Relaxed structures: Fm-3m MnSe(100) on P-4m2 AlGaAs2(001) [zincblende (100)]

2 cells of MnSe(100) on 4 of AlGaAs2(001), with [011] along [010]; the film is strained by +4.7% and +4.6% in the plane and −2.3% along its normal. The learned potential PET-MAD placed the film on the substrate, for up to three pairs of terminations. DFT then relaxed up to 6 Å on each side of the interface, with the rest of the substrate held and the rest of the film rigid, and the same atoms of each slab alone.

The interface (16 Al, 32 As, 16 Ga, 36 Mn and 36 Se atoms), relaxed in r2SCAN+rVV10:
136
Lattice="0 7.9918 0 -7.9918 0 0 0 0 57.6" pbc="T T F"
Ga 0 0 6.81
Ga -3.996 3.996 6.81
As -3.996 1.713 6.862
As -0.003 2.283 6.858
As 0 5.709 6.862
As -3.999 6.279 6.858
Al -5.995 1.995 8.353
Al -1.999 1.995 8.355
Al -5.995 5.99 8.355
Al -1.999 5.991 8.353
As -5.988 3.992 9.791
As -2.003 3.994 9.791
As -5.999 7.989 9.791
As -1.992 7.988 9.791
Ga -3.996 0 11.204
Ga 0 0 11.204
Ga -3.996 3.996 11.204
Ga 0 3.996 11.204
As -3.996 1.998 12.625
As 0 1.998 12.625
As -3.996 5.994 12.625
As 0 5.994 12.625
Al -5.994 1.998 14.04
Al -1.998 1.998 14.04
Al -5.994 5.994 14.04
Al -1.998 5.994 14.04
As -5.994 0 15.455
As -1.998 0 15.455
As -5.994 3.996 15.455
As -1.998 3.996 15.455
Ga -3.996 0 16.876
Ga 0 0 16.876
Ga -3.996 3.996 16.876
Ga 0 3.996 16.876
As -3.996 1.998 18.297
As 0 1.998 18.297
As -3.996 5.994 18.297
As 0 5.994 18.297
Al -5.994 1.998 19.712
Al -1.998 1.998 19.712
Al -5.994 5.994 19.712
Al -1.998 5.994 19.712
As -5.994 0 21.127
As -1.998 0 21.127
As -5.994 3.996 21.127
As -1.998 3.996 21.127
Ga -3.996 0.005 22.542
Ga 0 3.996 22.542
Ga 0 0.002 22.56
Ga -3.996 3.999 22.56
As -3.998 1.988 23.974
As -0.001 2.013 23.975
As -3.997 6.012 23.973
As -0.001 5.981 23.972
Al -5.995 2.001 25.405
Al -2 2.002 25.405
Al -5.995 5.997 25.403
Al -1.999 5.998 25.403
As -6.252 0.003 26.833
As -1.742 0.004 26.834
As -5.738 4 26.834
As -2.256 4.001 26.832
Ga -3.997 0.004 27.61
Ga 0 4.003 27.61
Mn -6.331 0.012 29.471
Mn -1.635 0.01 29.472
Se -3.994 1.898 29.494
Se -7.99 2.113 29.495
Mn -5.632 4.007 29.472
Mn -2.336 4.005 29.471
Se -7.988 5.895 29.494
Se -3.992 6.107 29.495
Se -6.058 0.008 32.08
Se -1.96 0.009 32.089
Mn -4.001 1.912 32.101
Mn -0.003 2.107 32.102
Se -5.956 4.005 32.089
Se -2.062 4.005 32.08
Mn -0.005 5.908 32.101
Mn -3.999 6.103 32.102
Mn -6.018 0.009 34.719
Mn -2.022 0.009 34.719
Se -4.02 2.007 34.719
Se -0.024 2.007 34.719
Mn -6.018 4.005 34.719
Mn -2.022 4.005 34.719
Se -4.02 6.003 34.719
Se -0.024 6.003 34.719
Se -6.023 0.009 37.357
Se -2.027 0.009 37.357
Mn -4.025 2.007 37.357
Mn -0.029 2.007 37.357
Se -6.023 4.005 37.357
Se -2.027 4.005 37.357
Mn -4.025 6.003 37.357
Mn -0.029 6.003 37.357
Mn -6.027 0.009 39.995
Mn -2.032 0.009 39.995
Se -4.029 2.007 39.995
Se -0.034 2.007 39.995
Mn -6.027 4.005 39.995
Mn -2.032 4.005 39.995
Se -4.029 6.003 39.995
Se -0.034 6.003 39.995
Se -6.032 0.009 42.634
Se -2.036 0.009 42.634
Mn -4.034 2.007 42.634
Mn -0.038 2.007 42.634
Se -6.032 4.005 42.634
Se -2.036 4.005 42.634
Mn -4.034 6.003 42.634
Mn -0.038 6.003 42.634
Mn -6.037 0.009 45.272
Mn -2.041 0.009 45.272
Se -4.039 2.007 45.272
Se -0.043 2.007 45.272
Mn -6.037 4.005 45.272
Mn -2.041 4.005 45.272
Se -4.039 6.003 45.272
Se -0.043 6.003 45.272
Se -6.037 0.004 47.913
Se -2.041 0.004 47.912
Se -6.037 4 47.913
Se -2.041 4 47.912
Mn -4.037 2.008 48.004
Mn -0.041 2.009 48.004
Mn -4.037 6.004 48.004
Mn -0.041 6.005 48.004
Mn -6.033 0.015 50.501
Mn -2.037 0.016 50.501
Mn -6.033 4.01 50.501
Mn -2.037 4.012 50.501
Se -4.039 2.002 50.698
Se -0.043 2.003 50.699
Se -4.039 5.998 50.698
Se -0.043 5.999 50.699

The strained slab of Fm-3m MnSe(100) alone (36 Mn and 36 Se atoms), relaxed in r2SCAN+rVV10:
72
Lattice="0 7.9918 0 -7.9918 0 0 0 0 34.56" pbc="T T F"
Se -4 2.007 6.632
Se -0.003 2.007 6.632
Se -3.999 6.003 6.632
Se -0.004 6.003 6.632
Mn -5.941 0.013 6.847
Mn -1.945 0.014 6.847
Mn -5.941 4.01 6.847
Mn -1.945 4.008 6.847
Mn -4.036 2.01 9.283
Mn -0.04 2.009 9.283
Mn -4.035 6.005 9.283
Mn -0.04 6.005 9.283
Se -6.016 0.01 9.388
Se -2.02 0.01 9.388
Se -6.016 4.006 9.388
Se -2.02 4.006 9.388
Mn -5.995 0.014 12.002
Mn -1.999 0.014 12.002
Se -3.997 2.012 12.002
Se -0.001 2.012 12.002
Mn -5.995 4.01 12.002
Mn -1.999 4.01 12.002
Se -3.997 6.008 12.002
Se -0.001 6.008 12.002
Se -6 0.014 14.641
Se -2.004 0.014 14.641
Mn -4.002 2.012 14.641
Mn -0.006 2.012 14.641
Se -6 4.01 14.641
Se -2.004 4.01 14.641
Mn -4.002 6.008 14.641
Mn -0.006 6.008 14.641
Mn -6.005 0.014 17.279
Mn -2.009 0.014 17.279
Se -4.007 2.012 17.279
Se -0.011 2.012 17.279
Mn -6.005 4.01 17.279
Mn -2.009 4.01 17.279
Se -4.007 6.008 17.279
Se -0.011 6.008 17.279
Se -6.009 0.014 19.917
Se -2.014 0.014 19.917
Mn -4.011 2.012 19.917
Mn -0.015 2.012 19.917
Se -6.009 4.01 19.917
Se -2.014 4.01 19.917
Mn -4.011 6.008 19.917
Mn -0.015 6.008 19.917
Mn -6.014 0.014 22.556
Mn -2.018 0.014 22.556
Se -4.016 2.012 22.556
Se -0.02 2.012 22.556
Mn -6.014 4.01 22.556
Mn -2.018 4.01 22.556
Se -4.016 6.008 22.556
Se -0.02 6.008 22.556
Se -6.014 0.009 25.196
Se -2.018 0.009 25.196
Se -6.014 4.005 25.196
Se -2.018 4.005 25.196
Mn -4.014 2.014 25.288
Mn -0.018 2.014 25.288
Mn -4.014 6.01 25.288
Mn -0.018 6.01 25.288
Mn -6.01 0.02 27.785
Mn -2.014 0.022 27.785
Mn -6.01 4.016 27.785
Mn -2.014 4.018 27.785
Se -4.016 2.007 27.982
Se -0.02 2.008 27.982
Se -4.016 6.003 27.982
Se -0.02 6.004 27.982
